Relaxed structures: Fd-3m La2Hf2O7(110) on P213 FeSi(110)

1 cell of La2Hf2O7(110) on 3 of FeSi(110), with [1-10] along [1-11]; the film is strained by +0.4% and +0.4% in the plane and −0.1% along its normal. The learned potential PET-MAD placed the film on the substrate, for up to three pairs of terminations. DFT then relaxed up to 6 Å on each side of the interface, with the rest of the substrate held and the rest of the film rigid, and the same atoms of each slab alone.

The interface (96 Fe, 20 Hf, 20 La, 70 O and 96 Si atoms), relaxed in r2SCAN+rVV10:
302
Lattice="4.3987 6.2207 0 -8.7973 6.2207 0 0 0 60.48" pbc="T T F"
Si -6.142 6.091 7.652
Si -1.744 6.091 7.652
Si 2.655 6.091 7.652
Si -2.653 3.682 8.247
Si 1.746 3.682 8.247
Fe -3.933 5.555 8.227
Fe 0.466 5.555 8.227
Si -2.653 9.903 8.247
Fe -3.933 11.775 8.227
Fe -0.473 3.19 8.878
Fe -4.872 9.41 8.878
Fe -0.473 9.41 8.878
Fe -7.068 7.746 9.037
Fe -2.67 7.746 9.037
Fe 1.729 7.746 9.037
Si -0.42 1.023 9.563
Si -4.818 7.244 9.563
Si -0.42 7.244 9.563
Fe -6.097 5.338 9.786
Fe -1.699 5.338 9.786
Fe 2.7 5.338 9.786
Si -3.991 4.687 10.313
Si 0.408 4.687 10.313
Si -3.991 10.908 10.313
Si -1.794 3.083 10.686
Si -6.192 9.303 10.686
Si -1.793 9.303 10.686
Fe 0.481 2.402 11.253
Si -6.997 6.806 11.259
Si -2.598 6.806 11.259
Si 1.801 6.806 11.259
Fe -3.917 8.622 11.253
Fe 0.481 8.622 11.253
Fe -4.89 6.226 11.969
Fe -0.491 6.226 11.969
Fe 3.907 6.226 11.969
Fe -2.691 4.657 12.135
Fe 1.708 4.657 12.135
Fe -2.691 10.878 12.135
Fe -1.706 2.252 12.811
Si -4.803 4.094 12.815
Si -0.405 4.094 12.815
Fe -6.105 8.473 12.811
Fe -1.706 8.473 12.811
Si -4.803 10.314 12.815
Si 0.401 1.555 13.375
Si -3.997 7.776 13.375
Si 0.401 7.776 13.375
Si -6.197 6.221 13.795
Si -1.798 6.221 13.795
Si 2.601 6.221 13.795
Si -2.601 3.678 14.363
Si 1.798 3.678 14.363
Fe -3.902 5.518 14.363
Fe 0.497 5.518 14.363
Si -2.601 9.899 14.363
Fe -3.902 11.739 14.363
Fe -0.497 3.11 15.065
Fe -4.895 9.331 15.065
Fe -0.497 9.331 15.065
Fe -7.095 7.776 15.216
Fe -2.696 7.776 15.216
Fe 1.703 7.776 15.216
Si -0.401 0.988 15.918
Fe -6.101 5.368 15.918
Fe -1.703 5.368 15.918
Fe 2.696 5.368 15.918
Si -4.8 7.208 15.918
Si -0.401 7.208 15.918
Si -3.997 4.665 16.486
Si 0.401 4.665 16.486
Si -3.997 10.886 16.486
Si -1.798 3.11 16.906
Si -6.197 9.331 16.906
Si -1.798 9.331 16.906
Fe 0.497 2.408 17.473
Si -6.999 6.788 17.473
Si -2.601 6.788 17.473
Si 1.798 6.788 17.473
Fe -3.902 8.629 17.473
Fe 0.497 8.629 17.473
Fe -4.895 6.221 18.175
Fe -0.497 6.221 18.175
Fe 3.902 6.221 18.175
Fe -2.696 4.665 18.326
Fe 1.703 4.665 18.326
Fe -2.696 10.886 18.326
Fe -1.703 2.257 19.028
Si -4.8 4.098 19.028
Si -0.401 4.098 19.028
Fe -6.101 8.478 19.028
Fe -1.703 8.478 19.028
Si -4.8 10.319 19.028
Si 0.401 1.555 19.596
Si -3.997 7.776 19.596
Si 0.401 7.776 19.596
Si -6.197 6.221 20.016
Si -1.798 6.221 20.016
Si 2.601 6.221 20.016
Si -2.601 3.678 20.584
Si 1.798 3.678 20.584
Fe -3.902 5.518 20.584
Fe 0.497 5.518 20.584
Si -2.601 9.899 20.584
Fe -3.902 11.739 20.584
Fe -0.497 3.11 21.286
Fe -4.895 9.331 21.286
Fe -0.497 9.331 21.286
Fe -7.095 7.776 21.436
Fe -2.696 7.776 21.436
Fe 1.703 7.776 21.436
Si -0.401 0.988 22.139
Fe -6.101 5.368 22.139
Fe -1.703 5.368 22.139
Fe 2.696 5.368 22.139
Si -4.8 7.208 22.139
Si -0.401 7.208 22.139
Si -3.997 4.665 22.706
Si 0.401 4.665 22.706
Si -3.997 10.886 22.706
Si -1.798 3.11 23.126
Si -6.197 9.331 23.126
Si -1.798 9.331 23.126
Fe 0.497 2.408 23.694
Si -6.999 6.788 23.694
Si -2.601 6.788 23.694
Si 1.798 6.788 23.694
Fe -3.902 8.629 23.694
Fe 0.497 8.629 23.694
Fe -4.895 6.221 24.396
Fe -0.497 6.221 24.396
Fe 3.902 6.221 24.396
Fe -2.696 4.665 24.547
Fe 1.703 4.665 24.547
Fe -2.696 10.886 24.547
Fe -1.703 2.257 25.249
Si -4.8 4.098 25.249
Si -0.401 4.098 25.249
Fe -6.101 8.478 25.249
Fe -1.703 8.478 25.249
Si -4.8 10.319 25.249
Si 0.401 1.555 25.817
Si -3.997 7.776 25.817
Si 0.401 7.776 25.817
Si -6.197 6.221 26.237
Si -1.798 6.221 26.237
Si 2.601 6.221 26.237
Si -2.609 3.681 26.814
Si 1.781 3.68 26.807
Fe -3.902 5.523 26.795
Fe 0.487 5.522 26.798
Si -2.601 9.902 26.805
Fe -3.903 11.743 26.79
Fe -0.501 3.124 27.483
Fe -4.889 9.335 27.468
Fe -0.49 9.335 27.494
Fe -7.096 7.767 27.641
Fe -2.683 7.776 27.649
Fe 1.706 7.771 27.654
Si -0.423 0.957 28.348
Fe -6.104 5.372 28.349
Fe 2.659 5.357 28.344
Fe -1.716 5.386 28.366
Si -4.777 7.189 28.361
Si -0.381 7.198 28.393
Si -3.995 4.683 28.935
Si -4.004 10.9 28.924
Si 0.383 4.702 28.963
Si -1.773 3.136 29.341
Si -6.181 9.318 29.279
Si -1.784 9.318 29.325
Fe 0.495 2.432 29.796
Fe -3.904 8.665 29.836
Fe 0.529 8.66 29.895
Si -7.007 6.774 29.95
Si -2.6 6.82 30.058
Si 1.788 6.761 30.071
Fe 3.919 6.178 30.554
Fe -4.871 6.255 30.589
Fe -0.457 6.27 30.608
Fe -2.701 4.668 30.741
Fe -2.667 10.851 30.728
Fe 1.692 4.557 30.758
Fe -1.603 2.32 31.422
Si -4.845 4.139 31.437
Fe -6.138 8.49 31.364
Si -4.827 10.305 31.401
Fe -1.782 8.553 31.465
Si 0.539 1.512 31.818
Si -0.63 4.35 31.775
Si -3.963 7.941 32.02
Si 0.27 7.913 32.015
O 1.524 8.066 33.154
O -0.776 4.644 33.475
La 1.75 5.356 33.739
Hf -0.846 2.511 33.992
O -0.751 0.548 34.458
O 1.017 3.024 34.482
O -5.483 10.453 35.353
La -1.933 5.705 35.474
O 0.469 6.312 35.572
O -1.689 3.036 35.714
O -4 4.781 35.686
O -6.76 6.683 35.695
O -2.105 8.063 35.707
La 0.192 8.739 35.656
Hf -6.398 8.675 35.818
Hf -4.123 11.915 35.837
O -4.982 8.171 37.223
O -3.17 10.746 37.227
O 1.221 3.024 37.293
O 3.744 6.614 37.298
La -5.179 5.607 37.43
Hf -2.949 8.66 37.468
Hf -0.87 2.533 37.619
La 1.232 5.696 37.651
O -0.994 4.537 37.929
O -2.817 6.652 37.93
O -0.986 9.212 37.903
O 1.592 8.201 37.952
O -6.3 6.371 39.444
O -3.693 9.194 39.45
O -0.132 2.009 39.451
O -3.704 4.531 39.494
O 2.483 4.824 39.456
Hf -1.95 5.606 39.47
O -0.125 6.666 39.461
La -6.253 8.698 39.485
Hf 0.269 8.738 39.483
La -4.079 11.761 39.485
O -1.014 4.541 41.019
O -2.816 6.658 41.018
O 1.584 8.209 41.019
O -1.014 9.209 41.021
Hf -0.815 2.489 41.359
La -5.214 5.599 41.36
La 1.383 5.599 41.359
Hf -3.012 8.709 41.36
O -0.616 0.436 41.699
O 1.186 2.988 41.7
O -5.013 8.213 41.702
O -3.213 10.761 41.702
O -1.521 2.99 43.255
O 2.878 4.544 43.259
O -4.111 4.82 43.256
La -1.915 5.598 43.255
O 0.282 6.378 43.255
O -6.708 6.656 43.253
O -2.306 8.205 43.254
Hf -6.313 8.71 43.255
La 0.285 8.709 43.255
Hf -4.115 11.821 43.255
O -0.617 0.438 44.809
O 1.186 2.989 44.811
O -5.014 8.209 44.81
O -3.213 10.762 44.81
La -5.214 5.599 45.15
Hf -3.015 8.71 45.149
Hf -0.813 2.488 45.151
La 1.384 5.599 45.151
O -2.813 1.993 45.493
O -1.013 4.541 45.492
O -2.816 6.657 45.489
O -1.014 9.208 45.49
O -0.106 1.985 47.045
O -3.72 4.544 47.049
O 2.486 4.82 47.046
Hf -1.915 5.6 47.045
O -6.316 6.378 47.045
O -0.11 6.656 47.043
La -6.313 8.709 47.045
Hf 0.285 8.71 47.046
O -3.72 9.211 47.046
La -4.114 11.818 47.045
O -0.985 4.548 48.575
O -2.822 6.66 48.566
O 1.586 8.185 48.576
O -1.014 9.21 48.568
La 1.265 5.678 48.841
Hf -0.876 2.532 48.855
La -5.205 5.599 49.1
Hf -2.953 8.666 49.063
O 1.169 3.034 49.235
O 3.735 6.659 49.237
O -4.983 8.219 49.403
O -3.203 10.731 49.405
O -1.506 2.981 50.749
Hf -6.491 8.728 50.743
Hf -4.184 11.984 50.741
O -3.997 4.74 50.8
O -6.791 6.719 50.793
O -2.057 8.034 50.828
La -1.91 5.629 50.934
O 0.48 6.238 50.877
La 0.259 8.697 50.921
O 3.056 4.422 51.056
O -0.563 0.5 52.344
O 1.141 2.912 52.344
Hf -0.948 2.589 52.561
La 1.532 5.521 52.691
O -0.894 4.611 52.903
O 1.56 8.063 52.895

The strained slab of Fd-3m La2Hf2O7(110) alone (20 Hf, 20 La and 70 O atoms), relaxed in r2SCAN+rVV10:
110
Lattice="4.3987 6.2207 0 -8.7973 6.2207 0 0 0 33.6" pbc="T T F"
O -0.874 4.609 7.154
O 1.571 8.06 7.156
La 1.532 5.511 7.359
Hf -0.939 2.585 7.49
O -0.559 0.499 7.695
O 1.15 2.918 7.696
O 3.059 4.422 8.979
La -1.884 5.602 9.127
La 0.297 8.688 9.132
O -3.993 4.742 9.208
O 0.475 6.248 9.185
O -2.046 8.031 9.2
O -1.488 2.971 9.301
O -6.808 6.733 9.254
Hf -6.502 8.744 9.313
Hf -4.202 11.994 9.314
O -4.984 8.233 10.623
O -3.214 10.733 10.623
O 1.165 3.061 10.811
O 3.71 6.661 10.811
La -5.23 5.618 10.884
Hf -2.944 8.666 10.93
Hf -0.877 2.539 11.231
La 1.268 5.687 11.24
O -2.829 2.004 11.477
O -1.023 4.558 11.476
O -2.859 6.668 11.469
O -1.032 9.249 11.469
O -6.288 6.365 12.948
O -0.085 1.98 13.013
O 2.51 4.809 13.014
Hf -1.972 5.632 13.007
O -0.124 6.671 13.005
La -6.225 8.691 13.015
Hf 0.24 8.76 13.008
O -3.708 9.207 12.963
La -4.062 11.751 13.016
O -3.7 4.534 13.052
O -2.824 2 14.555
O -1.022 4.553 14.556
O -2.825 6.67 14.554
O -1.022 9.221 14.557
Hf -0.824 2.501 14.895
La -5.223 5.611 14.896
La 1.375 5.611 14.895
Hf -3.021 8.72 14.896
O -0.625 0.448 15.235
O 1.177 2.999 15.236
O -5.021 8.225 15.238
O -3.221 10.773 15.238
O -1.53 3.002 16.791
O 2.869 4.556 16.795
O -4.12 4.832 16.792
La -1.923 5.609 16.791
O 0.274 6.39 16.791
O -6.717 6.668 16.789
O -2.314 8.217 16.79
Hf -6.322 8.722 16.791
La 0.277 8.72 16.791
Hf -4.123 11.832 16.791
O -0.625 0.449 18.345
O 1.177 3 18.347
O -5.023 8.22 18.346
O -3.222 10.773 18.346
Hf -0.821 2.5 18.687
La -5.223 5.611 18.686
La 1.375 5.611 18.687
Hf -3.023 8.722 18.685
O -2.822 2.004 19.029
O -1.022 4.552 19.028
O -2.824 6.669 19.025
O -1.022 9.22 19.026
O -0.115 1.996 20.581
O -3.728 4.556 20.585
O 2.478 4.832 20.582
Hf -1.924 5.612 20.581
O -6.324 6.39 20.581
O -0.119 6.668 20.579
La -6.321 8.72 20.581
Hf 0.276 8.722 20.582
O -3.729 9.222 20.582
La -4.123 11.83 20.581
O -0.994 4.56 22.11
O -2.831 6.672 22.102
O 1.577 8.197 22.112
O -1.023 9.222 22.104
Hf -0.885 2.544 22.391
La 1.256 5.69 22.377
La -5.214 5.611 22.636
Hf -2.962 8.678 22.599
O 1.161 3.045 22.771
O 3.726 6.671 22.773
O -4.991 8.231 22.939
O -3.212 10.743 22.942
O -1.515 2.992 24.285
O -4.005 4.751 24.336
O -6.799 6.731 24.329
Hf -6.5 8.74 24.278
Hf -4.192 11.995 24.277
O 0.472 6.25 24.413
O -2.066 8.045 24.364
La -1.918 5.641 24.47
La 0.25 8.709 24.457
O 3.047 4.433 24.593
O -0.572 0.512 25.88
O 1.132 2.923 25.88
Hf -0.957 2.601 26.097
La 1.524 5.532 26.227
O -0.903 4.623 26.439
O 1.552 8.074 26.431
